Relaxed point defects in MgZr12Al3 (P4/mmm)

Each is one defect in a periodic cell, named by the atoms that it adds and removes. Nearby atoms may have rearranged, and its site needn't be the most stable one. Unless it was free, the lattice is the bulk crystal's, which may come from another functional.

One Mg vacancy (Al15Mg4Zr60), relaxed in r2SCAN:
79
Lattice="-4.4042 -8.8085 0 -8.8085 4.4042 0 -8.8085 17.617 -17.5875" pbc="T T T"
Zr -15.406 8.816 -15.304
Zr -11.021 8.802 -15.305
Zr -17.617 11.011 -15.306
Zr -13.205 11.002 -15.304
Zr -15.405 13.2 -15.311
Zr -11.01 13.212 -15.306
Zr -17.628 15.405 -15.311
Zr -13.201 15.424 -15.311
Zr -8.816 15.423 -15.303
Zr -15.424 17.628 -15.311
Al -17.614 8.811 -13.175
Al -13.213 8.809 -13.159
Al -8.811 8.806 -13.176
Al -13.21 13.21 -13.175
Al -8.811 13.215 -13.175
Zr -15.415 15.414 -13.151
Zr -15.416 6.605 -13.143
Zr -11.011 6.606 -13.143
Zr -15.414 11.013 -13.143
Zr -11.009 11.011 -13.143
Zr -11.013 4.404 -10.974
Zr -17.617 6.608 -10.974
Zr -13.211 6.607 -10.964
Zr -8.808 6.608 -10.973
Zr -15.413 8.807 -10.965
Zr -11.011 8.81 -10.965
Zr -6.604 8.809 -10.974
Zr -13.212 11.009 -10.964
Zr -8.808 11.01 -10.974
Zr -11.011 13.212 -10.973
Zr -11.01 2.203 -8.796
Al -13.213 4.403 -8.794
Al -8.809 4.404 -8.797
Zr -15.414 6.607 -8.794
Zr -11.011 6.606 -8.794
Zr -6.607 6.606 -8.794
Al -13.212 8.809 -8.79
Al -8.808 8.81 -8.794
Al -4.404 8.808 -8.794
Zr -11.011 11.01 -8.791
Zr -11.01 0 -6.614
Zr -13.214 2.203 -6.614
Zr -8.809 2.203 -6.623
Zr -15.417 4.404 -6.613
Zr -11.011 4.403 -6.623
Zr -6.609 4.405 -6.622
Zr -13.214 6.605 -6.614
Zr -8.81 6.605 -6.624
Zr -4.404 6.605 -6.613
Zr -11.009 8.809 -6.613
Zr -6.606 -2.202 -4.436
Al -13.21 -0.002 -4.412
Al -8.811 0.003 -4.412
Zr -11.012 2.201 -4.445
Zr -6.607 2.2 -4.445
Al -13.21 4.407 -4.412
Al -8.809 4.404 -4.428
Al -4.407 4.402 -4.412
Zr -11.01 6.607 -4.444
Zr -6.605 6.607 -4.444
Zr -6.597 -4.415 -2.276
Zr -13.205 -2.21 -2.285
Zr -8.82 -2.212 -2.276
Zr -4.394 -2.193 -2.276
Zr -11.011 0.001 -2.282
Zr -6.616 0.013 -2.276
Zr -8.816 2.21 -2.284
Zr -4.404 2.202 -2.281
Zr -11 4.411 -2.282
Zr -6.615 4.397 -2.284
Zr -6.54 -6.65 0
Mg -8.792 -4.427 0
Mg -4.382 -4.388 0
Zr -11.053 -2.266 -0.001
Zr -6.606 -2.202 0
Zr -2.16 -2.139 0.001
Mg -8.831 -0.017 0
Mg -4.42 0.023 0
Zr -6.672 2.246 0

One Zr vacancy (Al15Mg5Zr59), relaxed in r2SCAN:
79
Lattice="-4.4042 -8.8085 0 -8.8085 4.4042 0 -8.8085 17.617 -17.5875" pbc="T T T"
Zr -19.821 15.416 -17.575
Zr -15.416 8.797 -15.279
Zr -11.01 8.803 -15.281
Zr -17.606 11.011 -15.279
Zr -13.219 11.012 -15.279
Zr -15.414 13.214 -15.285
Zr -11.009 13.217 -15.281
Zr -17.61 15.413 -15.281
Zr -13.224 15.414 -15.277
Zr -8.807 15.414 -15.286
Zr -15.416 17.625 -15.278
Zr -15.413 6.593 -13.093
Zr -11.011 6.618 -13.093
Al -17.617 8.808 -13.137
Al -13.202 8.816 -13.115
Al -8.817 8.819 -13.114
Zr -15.405 11.013 -13.092
Zr -11.011 11.011 -13.108
Al -13.205 13.202 -13.115
Al -8.818 13.205 -13.115
Zr -15.427 15.414 -13.092
Zr -11.016 4.388 -10.951
Zr -17.601 6.598 -10.95
Zr -8.824 6.613 -10.951
Zr -15.408 8.823 -10.952
Zr -13.212 6.607 -10.942
Zr -6.605 8.81 -10.943
Zr -11.015 8.853 -10.888
Zr -13.171 11.014 -10.891
Zr -8.851 11.008 -10.889
Zr -11.008 13.168 -10.89
Al -8.843 0.027 -8.793
Zr -10.991 2.218 -8.794
Al -13.185 4.439 -8.794
Al -8.808 4.404 -8.794
Zr -15.43 6.623 -8.793
Zr -10.996 6.59 -8.794
Zr -6.626 6.591 -8.794
Al -13.24 8.774 -8.794
Al -8.774 8.781 -8.794
Zr -13.255 2.199 -6.697
Zr -15.41 4.359 -6.699
Zr -4.362 6.609 -6.699
Zr -11.013 8.854 -6.698
Zr -11.012 -0.001 -6.644
Zr -8.793 2.196 -6.636
Zr -11.017 4.389 -6.636
Zr -6.601 4.421 -6.637
Zr -13.213 6.605 -6.645
Zr -8.825 6.615 -6.637
Zr -6.606 -2.202 -4.48
Al -13.221 0.01 -4.472
Al -8.8 -0.01 -4.473
Zr -11.021 2.2 -4.495
Zr -6.606 2.19 -4.495
Al -13.223 4.397 -4.472
Al -8.808 4.405 -4.451
Al -4.394 4.412 -4.473
Zr -11.013 6.62 -4.495
Zr -6.594 6.607 -4.496
Zr -6.608 -4.409 -2.306
Zr -13.202 -2.201 -2.31
Zr -8.815 -2.201 -2.306
Zr -4.398 -2.204 -2.308
Zr -11.011 -0.001 -2.302
Zr -6.607 0.006 -2.307
Zr -8.819 2.202 -2.309
Zr -4.405 2.203 -2.301
Zr -11.01 4.415 -2.309
Zr -6.605 4.397 -2.31
Zr -6.611 -6.606 0
Mg -8.81 -4.405 0
Mg -4.404 -4.404 0
Zr -6.604 -2.203 -0.012
Zr -2.197 -2.203 0
Mg -8.807 0.001 0
Mg -4.403 -0.001 0.001
Mg -0.001 0.001 -0.001
Zr -6.606 2.202 0

One Al vacancy (Al14Mg5Zr60), relaxed in r2SCAN:
79
Lattice="-4.4042 -8.8085 0 -8.8085 4.4042 0 -8.8085 17.617 -17.5875" pbc="T T T"
Zr -15.415 15.415 -17.585
Zr -15.41 8.806 -15.299
Zr -11.016 8.81 -15.297
Zr -17.617 11.009 -15.3
Zr -13.214 11.006 -15.299
Zr -15.417 13.212 -15.297
Zr -11.01 13.213 -15.301
Zr -17.617 15.418 -15.296
Zr -13.212 15.413 -15.297
Zr -8.807 15.42 -15.299
Zr -15.412 17.617 -15.297
Al -17.612 8.809 -13.151
Al -8.813 8.808 -13.152
Al -13.212 13.209 -13.152
Al -8.809 13.218 -13.152
Zr -15.418 6.605 -13.133
Zr -11.009 6.604 -13.133
Al -13.212 8.808 -13.117
Zr -15.415 11.013 -13.133
Zr -11.008 11.012 -13.133
Zr -15.415 15.416 -13.131
Zr -11.007 4.402 -10.964
Zr -17.619 6.604 -10.963
Zr -13.212 6.583 -10.987
Zr -8.807 6.606 -10.97
Zr -15.437 8.808 -10.985
Zr -10.986 8.808 -10.987
Zr -6.609 8.811 -10.964
Zr -13.212 11.035 -10.987
Zr -8.806 11.014 -10.963
Zr -11.011 13.213 -10.971
Zr -11.011 2.202 -8.794
Al -13.215 4.435 -8.794
Al -8.777 4.406 -8.793
Zr -15.452 6.577 -8.793
Zr -10.983 6.568 -8.794
Zr -6.634 6.645 -8.794
Al -8.84 8.806 -8.794
Zr -10.973 11.04 -8.794
Al -13.211 13.182 -8.793
Zr -11.015 0.002 -6.623
Zr -13.21 2.205 -6.625
Zr -8.811 2.199 -6.625
Zr -15.414 4.404 -6.617
Zr -11.008 4.402 -6.624
Zr -6.631 4.404 -6.6
Zr -13.214 6.582 -6.601
Zr -8.81 6.606 -6.618
Zr -4.405 6.63 -6.601
Zr -10.989 8.809 -6.602
Zr -6.604 -2.2 -4.455
Zr -11.01 2.201 -4.457
Zr -6.609 2.201 -4.455
Al -4.405 4.405 -4.471
Zr -11.01 6.603 -4.455
Zr -6.608 6.609 -4.454
Al -13.218 0 -4.436
Al -8.808 -0.005 -4.436
Al -13.213 4.408 -4.435
Al -8.804 4.405 -4.436
Zr -6.611 -4.402 -2.289
Zr -13.213 -2.201 -2.287
Zr -8.81 -2.207 -2.289
Zr -4.405 -2.201 -2.291
Zr -11.013 0 -2.29
Zr -6.607 0 -2.286
Zr -8.809 2.199 -2.292
Zr -4.403 2.207 -2.288
Zr -11.009 4.405 -2.291
Zr -6.601 4.403 -2.29
Zr -6.606 -6.606 0
Mg -8.81 -4.403 0.001
Mg -4.406 -4.404 0
Zr -11.012 -2.201 0
Zr -2.202 -2.203 -0.003
Mg -8.808 0 0
Mg -4.402 0 0
Zr -6.605 2.201 0
Mg -8.807 4.403 -0.001
